Relaxed surfaces of Ni9ZnGa2 (P4/mmm)

Miller indices refer to the conventional cell with roughly a = 3.6 Å, c = 10.7 Å. A slab's termination, or an adsorbate's site, needn't be the most stable one. Unless it was free, the lattice is the bulk crystal's, which may come from another functional.

A (113) slab (8 Ga, 36 Ni and 4 Zn atoms, net moment 12.7 μB), relaxed in RPBE:
48
Lattice="5.1186 0 0 2.5593 13.2879 0 0 0 20.2536" pbc="T T F"
Ga 5.119 1.484 6.894
Ga 2.559 5.891 6.901
Zn 5.119 10.331 6.88
Ni 2.559 1.48 7.065
Ni 1.282 3.686 7.073
Ni 3.836 3.686 7.073
Ni 5.119 5.904 7.063
Ni 3.84 8.098 7.074
Ni 6.397 8.098 7.074
Ni 2.559 10.339 7.083
Ni 3.826 12.555 7.069
Ni 6.411 12.555 7.069
Ni 5.119 0.014 9.091
Ni 1.269 2.202 9.087
Ni 3.85 2.202 9.087
Ni 2.559 4.43 9.092
Ga 5.119 4.434 9.124
Ni 1.298 6.623 9.085
Ni 3.821 6.623 9.085
Zn 2.559 8.846 9.126
Ni 5.119 8.875 9.072
Ni 3.855 11.06 9.079
Ni 6.382 11.06 9.079
Ga 5.119 13.277 9.108
Ga 2.559 2.948 11.146
Zn 5.119 7.378 11.127
Ga 2.559 11.791 11.129
Ni 1.269 0.735 11.167
Ni 3.849 0.735 11.167
Ni 5.118 2.922 11.163
Ni 1.296 5.164 11.175
Ni 3.823 5.164 11.175
Ni 2.559 7.349 11.182
Ni 3.857 9.601 11.169
Ni 6.38 9.601 11.169
Ni 5.119 11.794 11.162
Ni 2.559 1.456 13.188
Ni 1.267 3.669 13.185
Ni 3.852 3.669 13.185
Ni 5.119 5.885 13.171
Ni 3.838 8.126 13.179
Ni 6.399 8.126 13.179
Ni 2.559 10.32 13.191
Ni 3.841 12.538 13.181
Ni 6.396 12.538 13.18
Ga 5.119 1.452 13.36
Zn 2.559 5.894 13.374
Ga 5.119 10.334 13.353

A (113) slab with CO2H added as an adsorbate (1 C, 8 Ga, 1 H, 36 Ni, 2 O and 4 Zn atoms, net moment 11.7 μB), relaxed in RPBE with the first 24 atoms held:
52
Lattice="5.1186 0 0 2.5593 13.2879 0 0 0 20.2536" pbc="T T F"
Ga 5.119 1.484 5.644
Zn 5.119 10.331 5.63
Ga 2.559 5.891 5.651
Ni 2.559 1.48 5.815
Ni 1.282 3.686 5.823
Ni 3.836 3.686 5.823
Ni 5.119 5.904 5.813
Ni 3.84 8.098 5.824
Ni 6.397 8.098 5.824
Ni 2.559 10.339 5.833
Ni 3.826 12.555 5.819
Ni 6.411 12.555 5.819
Ni 5.119 0.014 7.841
Ni 1.269 2.202 7.837
Ni 3.85 2.202 7.837
Ni 2.559 4.43 7.842
Ni 1.298 6.623 7.835
Ni 3.821 6.623 7.835
Ni 5.119 8.875 7.822
Ni 3.855 11.06 7.829
Ni 6.382 11.06 7.829
Ga 5.119 4.434 7.874
Zn 2.559 8.846 7.876
Ga 5.119 13.277 7.858
Ni 1.268 0.74 9.904
Ni 3.845 0.739 9.899
Ga 2.552 2.965 9.943
Ni 1.291 5.143 9.946
Ni 3.829 5.148 9.928
Ni 2.561 7.35 9.915
Zn 5.12 7.376 9.867
Ni 3.858 9.605 9.915
Ni 6.378 9.607 9.914
Ga 2.558 11.791 9.869
Ni 5.117 11.794 9.902
Ni 5.116 2.945 9.96
Ni 2.555 1.404 11.924
Ni 5.106 5.908 11.908
Ni 3.841 8.14 11.92
Ni 6.394 8.133 11.916
Ni 2.556 10.314 11.939
Ni 3.838 12.516 11.916
Ni 6.392 12.511 11.916
Ga 5.102 1.412 12.044
Ni 1.221 3.654 12.08
Ni 3.822 3.666 12.09
Zn 2.56 5.943 12.06
Ga 5.117 10.33 12.104
C 3.121 3.607 13.841
O 1.865 3.6 14.025
H 4.81 3.599 14.713
O 3.863 3.573 14.965

A (113) slab with CO2H added as an adsorbate (1 C, 8 Ga, 1 H, 36 Ni, 2 O and 4 Zn atoms, net moment 12.3 μB), relaxed in RPBE with the first 24 atoms held:
52
Lattice="5.1186 0 0 2.5593 13.2879 0 0 0 20.2536" pbc="T T F"
Ga 5.119 1.484 5.644
Zn 5.119 10.331 5.63
Ga 2.559 5.891 5.651
Ni 2.559 1.48 5.815
Ni 1.282 3.686 5.823
Ni 3.836 3.686 5.823
Ni 5.119 5.904 5.813
Ni 3.84 8.098 5.824
Ni 6.397 8.098 5.824
Ni 2.559 10.339 5.833
Ni 3.826 12.555 5.819
Ni 6.411 12.555 5.819
Ni 5.119 0.014 7.841
Ni 1.269 2.202 7.837
Ni 3.85 2.202 7.837
Ni 2.559 4.43 7.842
Ni 1.298 6.623 7.835
Ni 3.821 6.623 7.835
Ni 5.119 8.875 7.822
Ni 3.855 11.06 7.829
Ni 6.382 11.06 7.829
Ga 5.119 4.434 7.874
Zn 2.559 8.846 7.876
Ga 5.119 13.277 7.858
Ni 1.271 0.742 9.909
Ni 3.852 0.74 9.911
Ni 5.119 2.919 9.899
Ga 2.56 2.959 9.878
Ni 1.276 5.176 9.929
Ni 3.841 5.167 9.927
Ni 2.565 7.365 9.94
Zn 5.097 7.362 9.941
Ni 3.86 9.575 9.948
Ni 6.378 9.6 9.906
Ga 2.565 11.791 9.865
Ni 5.118 11.8 9.899
Ni 2.564 1.456 11.93
Ni 1.272 3.637 11.905
Ni 3.857 3.637 11.907
Ni 6.419 8.183 11.902
Ni 2.546 10.362 11.919
Ni 3.843 12.554 11.918
Ni 6.398 12.558 11.919
Zn 2.569 5.874 12.016
Ga 5.124 1.446 12.11
Ni 5.145 5.863 12.075
Ni 3.842 8.172 12.101
Ga 5.12 10.384 12.068
O 5.149 6.053 14.066
O 3.922 7.977 14.093
C 4.54 7.01 14.639
H 4.544 6.996 15.746
